Relaxed crystal structures

Fe4Ni2Pt (P4/mmm), relaxed in r2SCAN:
{"group": "P4/mmm", "cell": {"a": 3.58, "c": 7.198}, "sites": [["Fe", "4i", 0, 0.5, 0.2427], ["Ni", "1a", 0, 0, 0], ["Ni", "1c", 0.5, 0.5, 0], ["Pt", "1b", 0, 0, 0.5]]}

Fe4Ni2Pt (Cmmm), relaxed in r2SCAN:
{"group": "Cmmm", "cell": {"a": 25.663, "b": 3.638, "c": 3.64}, "sites": [["Fe", "2a", 0, 0, 0], ["Pt", "4g", 0.0757, 0.5, 0], ["Ni", "4g", 0.1493, 0, 0], ["Ni", "4g", 0.2167, 0.5, 0], ["Fe", "2c", 0, 0.5, 0.5], ["Fe", "4h", 0.079, 0, 0.5], ["Fe", "4h", 0.1503, 0.5, 0.5], ["Fe", "4h", 0.2165, 0, 0.5]]}

Fe4Ni2Pt (I4/mmm), relaxed in r2SCAN:
{"group": "I4/mmm", "cell": {"a": 2.632, "c": 24.68}, "sites": [["Pt", "2a", 0, 0, 0], ["Fe", "4e", 0.5, 0.5, 0.0783], ["Ni", "4e", 0, 0, 0.1479], ["Fe", "4e", 0.5, 0.5, 0.214]]}

Fe4Ni2Pt (C2/m), relaxed in r2SCAN:
{"group": "C2/m", "cell": {"a": 8.729, "b": 4.155, "c": 4.746, "beta": 97.06}, "sites": [["Pt", "2a", 0, 0, 0], ["Ni", "4i", 0.1532, 0, 0.5552], ["Fe", "4i", 0.2931, 0, 0.1434], ["Fe", "4i", 0.4267, 0, 0.6995]]}

Fe4Ni2Pt (P4/mmm), relaxed in r2SCAN:
{"group": "P4/mmm", "cell": {"a": 3.624, "c": 25.88}, "sites": [["Ni", "1a", 0, 0, 0], ["Ni", "1c", 0.5, 0.5, 0], ["Fe", "4i", 0, 0.5, 0.0669], ["Ni", "2g", 0, 0, 0.1335], ["Ni", "2h", 0.5, 0.5, 0.1337], ["Fe", "4i", 0, 0.5, 0.2007], ["Pt", "2g", 0, 0, 0.2736], ["Ni", "2h", 0.5, 0.5, 0.2731], ["Fe", "4i", 0, 0.5, 0.346], ["Pt", "2g", 0, 0, 0.4231], ["Fe", "2h", 0.5, 0.5, 0.4228], ["Fe", "2e", 0, 0.5, 0.5]]}

Fe4Ni2Pt (P2/m), relaxed in r2SCAN:
{"group": "P2/m", "cell": {"a": 5.748, "b": 3.655, "c": 8.153, "beta": 97.01}, "sites": [["Fe", "1a", 0, 0, 0], ["Ni", "2m", 0.432, 0, 0.1415], ["Pt", "2m", 0.8599, 0, 0.2861], ["Ni", "2m", 0.2951, 0, 0.4245], ["Fe", "2n", 0.1624, 0.5, 0.2174], ["Fe", "2n", 0.5683, 0.5, 0.3603], ["Fe", "2n", 0.7074, 0.5, 0.0659], ["Fe", "1f", 0, 0.5, 0.5]]}

Fe4Ni2Pt (P4/mmm), relaxed in r2SCAN:
{"group": "P4/mmm", "cell": {"a": 3.646, "c": 25.52}, "sites": [["Ni", "1a", 0, 0, 0], ["Ni", "1c", 0.5, 0.5, 0], ["Fe", "4i", 0, 0.5, 0.0675], ["Pt", "2g", 0, 0, 0.1408], ["Ni", "2h", 0.5, 0.5, 0.1413], ["Fe", "4i", 0, 0.5, 0.214], ["Fe", "2g", 0, 0, 0.284], ["Ni", "2h", 0.5, 0.5, 0.2837], ["Fe", "4i", 0, 0.5, 0.3536], ["Pt", "2g", 0, 0, 0.4266], ["Ni", "2h", 0.5, 0.5, 0.426], ["Fe", "2e", 0, 0.5, 0.5]]}

Fe4Ni2Pt (I41/amd), relaxed in r2SCAN:
{"group": "I4_1/amd", "origin": 1, "cell": {"a": 3.624, "c": 51.742}, "sites": [["Fe", "4a", 0, 0, 0], ["Fe", "4b", 0, 0, 0.5], ["Pt", "8e", 0, 0, 0.2117], ["Ni", "8e", 0, 0, 0.0748], ["Ni", "8e", 0, 0, 0.1416], ["Fe", "8e", 0, 0, 0.2891], ["Fe", "8e", 0, 0, 0.4247], ["Fe", "8e", 0, 0, 0.3584]]}

Fe4Ni2Pt (Cmmm), relaxed in r2SCAN:
{"group": "Cmmm", "cell": {"a": 128.667, "b": 3.649, "c": 3.623}, "sites": [["Fe", "2a", 0, 0, 0], ["Fe", "2c", 0, 0.5, 0.5], ["Pt", "4g", 0.0154, 0.5, 0], ["Fe", "4h", 0.0154, 0, 0.5], ["Fe", "4g", 0.0309, 0, 0], ["Fe", "4h", 0.0309, 0.5, 0.5], ["Pt", "4g", 0.0464, 0.5, 0], ["Fe", "4h", 0.0463, 0, 0.5], ["Fe", "4g", 0.0617, 0, 0], ["Fe", "4h", 0.0618, 0.5, 0.5], ["Pt", "4g", 0.077, 0.5, 0], ["Fe", "4h", 0.0775, 0, 0.5], ["Ni", "4g", 0.0917, 0, 0], ["Fe", "4h", 0.0918, 0.5, 0.5], ["Pt", "4g", 0.1064, 0.5, 0], ["Fe", "4h", 0.1064, 0, 0.5], ["Ni", "4g", 0.121, 0, 0], ["Fe", "4h", 0.121, 0.5, 0.5], ["Pt", "4g", 0.1356, 0.5, 0], ["Fe", "4h", 0.1356, 0, 0.5], ["Ni", "4g", 0.1501, 0, 0], ["Fe", "4h", 0.1503, 0.5, 0.5], ["Ni", "4g", 0.1636, 0.5, 0], ["Fe", "4h", 0.1635, 0, 0.5], ["Ni", "4g", 0.1769, 0, 0], ["Fe", "4h", 0.1768, 0.5, 0.5], ["Ni", "4g", 0.1902, 0.5, 0], ["Fe", "4h", 0.1902, 0, 0.5], ["Ni", "4g", 0.2035, 0, 0], ["Fe", "4h", 0.2035, 0.5, 0.5], ["Ni", "4g", 0.2168, 0.5, 0], ["Fe", "4h", 0.2167, 0, 0.5], ["Ni", "4g", 0.2301, 0, 0], ["Fe", "4h", 0.23, 0.5, 0.5], ["Ni", "4g", 0.2433, 0.5, 0], ["Fe", "4h", 0.2434, 0, 0.5]]}
